Relaxed structures: R-3m Sb2Te2Se(0001) on Fm-3m SnF3(111)

9 cells of Sb2Te2Se(0001) on 4 of SnF3(111), with [2-1-10] along [10-1]; the film is strained by −2.5% and −2.5% in the plane and +2.9% along its normal. The learned potential PET-MAD placed the film on the substrate, for up to three pairs of terminations. DFT then relaxed up to 6 Å on each side of the interface, with the rest of the substrate held and the rest of the film rigid, and the same atoms of each slab alone.

The interface (96 F, 54 Sb, 27 Se, 32 Sn and 54 Te atoms), relaxed in r2SCAN+rVV10:
263
Lattice="-12.279 0 0 6.1395 -10.634 0 0 0 61.44" pbc="T T F"
F 0.675 -10.2 6.586
F -2.395 -4.883 6.586
Sn -3.738 -9.293 6.679
Sn -6.807 -3.976 6.679
F -8.034 -6.044 7.08
F -11.104 -0.727 7.08
F -6.249 -9.078 7.281
F -9.319 -3.761 7.281
F -1.989 -10.432 7.435
F -5.059 -5.115 7.435
F -3.271 -7.335 7.638
F -6.341 -2.018 7.638
Sn -3.203 -5.398 8.234
Sn -6.273 -0.081 8.234
F 1.452 -6.179 8.407
F -1.618 -0.862 8.407
Sn -6.048 -10.578 8.554
Sn -9.118 -5.261 8.554
F -4.21 -9.594 8.756
F -7.28 -4.277 8.756
F -0.217 -8.85 8.95
F -3.287 -3.533 8.95
F -1.484 -5.789 9.158
F -4.554 -0.472 9.158
F 3.814 -6.607 9.815
F 0.744 -1.29 9.815
F -4.086 -5.973 9.878
F -7.156 -0.656 9.878
F -6.669 -9.483 10.059
F -9.739 -4.166 10.059
Sn 0.003 -7.042 10.399
Sn -3.067 -1.725 10.399
Sn -6.191 -7.158 10.533
Sn -9.261 -1.841 10.533
F -3.07 -10.481 11.868
F 3.07 -10.481 11.868
F -4.472 -8.052 11.868
F -1.668 -8.052 11.868
F 1.667 -8.052 11.868
F 4.472 -8.052 11.868
F -6.14 -5.164 11.868
F 0 -5.164 11.868
F -7.542 -2.735 11.868
F -4.737 -2.735 11.868
F -1.402 -2.735 11.868
F 1.402 -2.735 11.868
Sn -3.07 -8.862 13.013
Sn 3.07 -8.862 13.013
Sn -6.14 -3.545 13.013
Sn 0 -3.545 13.013
F -4.472 -9.671 14.158
F -1.668 -9.671 14.158
F 1.667 -9.671 14.158
F 4.472 -9.671 14.158
F -3.07 -7.242 14.158
F 3.07 -7.242 14.158
F -7.542 -4.354 14.158
F -4.737 -4.354 14.158
F -1.402 -4.354 14.158
F 1.402 -4.354 14.158
F -6.14 -1.925 14.158
F 0 -1.925 14.158
Sn -3.07 -5.317 15.52
Sn 3.07 -5.317 15.52
Sn -6.14 0 15.52
Sn 0 0 15.52
F -6.14 -8.709 16.881
F 0 -8.709 16.881
F -7.542 -6.28 16.881
F -4.737 -6.28 16.881
F -1.402 -6.28 16.881
F 1.402 -6.28 16.881
F -9.209 -3.392 16.881
F -3.07 -3.392 16.881
F -10.612 -0.963 16.881
F -7.807 -0.963 16.881
F -4.472 -0.963 16.881
F -1.667 -0.963 16.881
Sn -6.139 -7.089 18.026
Sn 0 -7.089 18.026
Sn -9.209 -1.772 18.026
Sn -3.07 -1.772 18.026
F -7.542 -7.899 19.171
F -4.737 -7.899 19.171
F -1.402 -7.899 19.171
F 1.402 -7.899 19.171
F -6.14 -5.47 19.171
F 0 -5.47 19.171
F -10.612 -2.582 19.171
F -7.807 -2.582 19.171
F -4.472 -2.582 19.171
F -1.668 -2.582 19.171
F -9.209 -0.153 19.171
F -3.07 -0.153 19.171
F -6.01 -10.555 20.263
Sn -3.007 -8.842 20.418
Sn -5.998 -3.455 20.522
Sn 3.059 -8.871 20.575
Sn -0.016 -3.605 20.552
F -0.992 -10.027 20.898
F -3.003 -6.533 20.988
F -3.657 -3.853 21.285
F 1.626 -4.884 21.385
F -8.001 -4.441 21.404
F -5.179 -1.279 21.364
F 3.452 -7.013 21.798
F -5.379 -8.553 22.08
F -10.11 -0.445 22.09
Sn -5.961 -10.516 22.179
F 1.226 -9.193 22.247
F 4.468 -9.856 22.336
F -1.233 -4.96 22.292
F -0.207 -1.794 22.373
F -5.223 -5.625 22.489
Sn -3.155 -5.288 22.511
Sn -6.179 -0.04 22.504
F -7.52 -1.637 22.605
Sn -9.202 -5.262 22.702
F -1.598 -9.911 23.518
F -9.457 -3.421 23.495
F -3.416 -6.948 23.639
F -7.611 -5.686 23.838
Sn -5.724 -7.165 23.904
F 1.824 -6.062 23.903
Sn -9.141 -1.18 23.953
F -5.569 -10.3 24.078
F -3.325 -4.25 24.114
F -5.393 -0.617 24.157
Te 0.86 -8.936 26.642
Te -1.177 -5.414 26.644
Te -3.25 -8.958 26.651
Te 4.928 -8.966 26.692
Te -5.272 -5.389 26.681
Te 2.921 -5.391 26.725
Te -7.29 -1.894 26.698
Te -3.238 -1.864 26.672
Te 0.837 -1.887 26.697
Sb -1.182 -10.111 28.413
Sb 2.889 -10.138 28.428
Sb -3.208 -6.598 28.421
Sb 0.853 -6.592 28.416
Sb -1.204 -3.056 28.434
Sb -5.282 -10.138 28.464
Sb -7.328 -6.591 28.457
Sb -9.375 -3.05 28.475
Sb -5.232 -3.011 28.519
Se -5.257 -7.79 30.298
Se -1.191 -7.787 30.264
Se 2.918 -7.776 30.299
Se -7.314 -4.23 30.3
Se -3.234 -4.238 30.276
Se 0.868 -4.229 30.303
Se -9.368 -0.665 30.3
Se -5.283 -0.706 30.254
Se -1.188 -0.691 30.28
Sb -3.218 -8.963 32.122
Sb 0.875 -8.963 32.122
Sb 4.968 -8.963 32.122
Sb -5.265 -5.418 32.122
Sb -1.172 -5.418 32.122
Sb 2.921 -5.418 32.122
Sb -7.311 -1.874 32.122
Sb -3.218 -1.874 32.122
Sb 0.875 -1.874 32.122
Te -5.265 -10.148 33.904
Te -1.172 -10.148 33.904
Te 2.921 -10.148 33.904
Te -7.312 -6.603 33.904
Te -3.219 -6.603 33.904
Te 0.874 -6.603 33.904
Te -9.359 -3.058 33.904
Te -5.265 -3.058 33.904
Te -1.172 -3.058 33.904
Te -5.262 -7.781 37.106
Te -1.169 -7.781 37.106
Te 2.924 -7.781 37.106
Te -7.308 -4.236 37.106
Te -3.215 -4.236 37.106
Te 0.878 -4.236 37.106
Te -9.355 -0.691 37.106
Te -5.262 -0.691 37.106
Te -1.169 -0.691 37.106
Sb -3.212 -8.963 38.885
Sb 0.881 -8.963 38.885
Sb 4.974 -8.963 38.885
Sb -5.258 -5.418 38.885
Sb -1.165 -5.418 38.885
Sb 2.928 -5.418 38.885
Sb -7.305 -1.873 38.885
Sb -3.212 -1.873 38.885
Sb 0.881 -1.873 38.885
Se -5.262 -10.143 40.723
Se -1.169 -10.143 40.723
Se 2.924 -10.143 40.723
Se -7.309 -6.599 40.723
Se -3.216 -6.599 40.723
Se 0.877 -6.599 40.723
Se -9.355 -3.054 40.723
Se -5.262 -3.054 40.723
Se -1.169 -3.054 40.723
Sb -5.265 -7.781 42.558
Sb -1.172 -7.781 42.558
Sb 2.921 -7.781 42.558
Sb -7.311 -4.237 42.558
Sb -3.218 -4.237 42.558
Sb 0.875 -4.237 42.558
Sb -9.358 -0.692 42.558
Sb -5.265 -0.692 42.558
Sb -1.172 -0.692 42.558
Te -3.219 -8.966 44.341
Te 0.874 -8.966 44.341
Te 4.967 -8.966 44.341
Te -5.265 -5.421 44.341
Te -1.172 -5.421 44.341
Te 2.921 -5.421 44.341
Te -7.312 -1.877 44.341
Te -3.219 -1.877 44.341
Te 0.874 -1.877 44.341
Te -5.262 -10.144 47.542
Te -1.169 -10.144 47.542
Te 2.924 -10.144 47.542
Te -7.308 -6.599 47.542
Te -3.215 -6.599 47.542
Te 0.878 -6.599 47.542
Te -9.355 -3.054 47.542
Te -5.262 -3.054 47.542
Te -1.169 -3.054 47.542
Sb -5.258 -7.781 49.321
Sb -1.165 -7.781 49.321
Sb 2.928 -7.781 49.321
Sb -7.305 -4.236 49.321
Sb -3.212 -4.236 49.321
Sb 0.881 -4.236 49.321
Sb -9.351 -0.692 49.321
Sb -5.258 -0.692 49.321
Sb -1.165 -0.692 49.321
Se -3.216 -8.957 51.166
Se 0.877 -8.957 51.166
Se 4.97 -8.957 51.166
Se -5.263 -5.412 51.166
Se -1.17 -5.412 51.166
Se 2.923 -5.412 51.166
Se -7.309 -1.867 51.166
Se -3.216 -1.867 51.166
Se 0.877 -1.867 51.166
Sb -5.264 -10.141 53.015
Sb -1.171 -10.141 53.015
Sb 2.922 -10.141 53.015
Sb -7.311 -6.596 53.015
Sb -3.218 -6.596 53.015
Sb 0.875 -6.596 53.015
Sb -9.357 -3.051 53.015
Sb -5.264 -3.051 53.015
Sb -1.171 -3.051 53.015
Te -5.264 -7.78 54.786
Te -1.171 -7.78 54.786
Te 2.922 -7.78 54.786
Te -7.31 -4.235 54.786
Te -3.217 -4.235 54.786
Te 0.876 -4.235 54.786
Te -9.357 -0.69 54.786
Te -5.264 -0.69 54.786
Te -1.171 -0.69 54.786

The strained slab of R-3m Sb2Te2Se(0001) alone (54 Sb, 27 Se and 54 Te atoms), relaxed in r2SCAN+rVV10:
135
Lattice="-12.279 0 0 6.1395 -10.634 0 0 0 43.2" pbc="T T F"
Te -3.215 -8.937 7.537
Te 0.878 -8.937 7.537
Te 4.971 -8.937 7.537
Te -5.261 -5.393 7.537
Te -1.168 -5.393 7.537
Te 2.925 -5.393 7.537
Te -7.308 -1.848 7.537
Te -3.215 -1.848 7.537
Te 0.878 -1.848 7.537
Sb -5.261 -10.117 9.307
Sb -1.168 -10.117 9.307
Sb 2.925 -10.117 9.307
Sb -7.307 -6.572 9.307
Sb -3.214 -6.572 9.307
Sb 0.879 -6.572 9.307
Sb -9.354 -3.027 9.307
Sb -5.261 -3.027 9.307
Sb -1.168 -3.027 9.307
Se -5.259 -7.755 11.156
Se -1.166 -7.755 11.156
Se 2.927 -7.755 11.156
Se -7.305 -4.211 11.156
Se -3.212 -4.211 11.156
Se 0.881 -4.211 11.156
Se -9.351 -0.666 11.156
Se -5.259 -0.666 11.156
Se -1.165 -0.666 11.156
Sb -3.215 -8.938 12.999
Sb 0.878 -8.938 12.999
Sb 4.971 -8.938 12.999
Sb -5.261 -5.394 12.999
Sb -1.168 -5.394 12.999
Sb 2.925 -5.394 12.999
Sb -7.308 -1.849 12.999
Sb -3.215 -1.849 12.999
Sb 0.878 -1.849 12.999
Te -5.262 -10.123 14.782
Te -1.169 -10.123 14.782
Te 2.924 -10.123 14.782
Te -7.308 -6.578 14.782
Te -3.215 -6.578 14.782
Te 0.878 -6.578 14.782
Te -9.355 -3.034 14.782
Te -5.262 -3.034 14.782
Te -1.169 -3.034 14.782
Te -5.258 -7.756 17.983
Te -1.165 -7.756 17.983
Te 2.928 -7.756 17.983
Te -7.305 -4.211 17.983
Te -3.212 -4.211 17.983
Te 0.881 -4.211 17.983
Te -9.351 -0.667 17.983
Te -5.258 -0.667 17.983
Te -1.165 -0.667 17.983
Sb -3.208 -8.938 19.762
Sb 0.885 -8.938 19.762
Sb 4.978 -8.938 19.762
Sb -5.255 -5.393 19.762
Sb -1.161 -5.393 19.762
Sb 2.932 -5.393 19.762
Sb -7.301 -1.849 19.762
Sb -3.208 -1.849 19.762
Sb 0.885 -1.849 19.762
Se -5.259 -10.119 21.6
Se -1.166 -10.119 21.6
Se 2.927 -10.119 21.6
Se -7.305 -6.574 21.6
Se -3.212 -6.574 21.6
Se 0.881 -6.574 21.6
Se -9.352 -3.029 21.6
Se -5.259 -3.029 21.6
Se -1.166 -3.029 21.6
Sb -5.261 -7.757 23.436
Sb -1.168 -7.757 23.436
Sb 2.925 -7.757 23.436
Sb -7.308 -4.212 23.436
Sb -3.215 -4.212 23.436
Sb 0.878 -4.212 23.436
Sb -9.354 -0.667 23.436
Sb -5.261 -0.667 23.436
Sb -1.168 -0.667 23.436
Te -3.215 -8.941 25.218
Te 0.878 -8.941 25.218
Te 4.971 -8.941 25.218
Te -5.262 -5.397 25.218
Te -1.169 -5.397 25.218
Te 2.924 -5.397 25.218
Te -7.308 -1.852 25.218
Te -3.215 -1.852 25.218
Te 0.878 -1.852 25.218
Te -5.258 -10.119 28.42
Te -1.165 -10.119 28.42
Te 2.928 -10.119 28.42
Te -7.305 -6.574 28.42
Te -3.212 -6.574 28.42
Te 0.881 -6.574 28.42
Te -9.351 -3.03 28.42
Te -5.258 -3.03 28.42
Te -1.165 -3.03 28.42
Sb -5.255 -7.757 30.199
Sb -1.161 -7.757 30.199
Sb 2.932 -7.757 30.199
Sb -7.301 -4.212 30.199
Sb -3.208 -4.212 30.199
Sb 0.885 -4.212 30.199
Sb -9.348 -0.667 30.199
Sb -5.255 -0.667 30.199
Sb -1.161 -0.667 30.199
Se -3.213 -8.932 32.044
Se 0.88 -8.932 32.044
Se 4.973 -8.932 32.044
Se -5.259 -5.388 32.044
Se -1.166 -5.388 32.044
Se 2.927 -5.388 32.044
Se -7.306 -1.843 32.044
Se -3.213 -1.843 32.044
Se 0.88 -1.843 32.044
Sb -5.26 -10.116 33.893
Sb -1.167 -10.116 33.893
Sb 2.926 -10.116 33.893
Sb -7.307 -6.572 33.893
Sb -3.214 -6.572 33.893
Sb 0.879 -6.572 33.893
Sb -9.353 -3.027 33.893
Sb -5.26 -3.027 33.893
Sb -1.167 -3.027 33.893
Te -5.26 -7.755 35.663
Te -1.167 -7.755 35.663
Te 2.926 -7.755 35.663
Te -7.306 -4.21 35.663
Te -3.213 -4.21 35.663
Te 0.88 -4.21 35.663
Te -9.353 -0.666 35.663
Te -5.26 -0.666 35.663
Te -1.167 -0.666 35.663
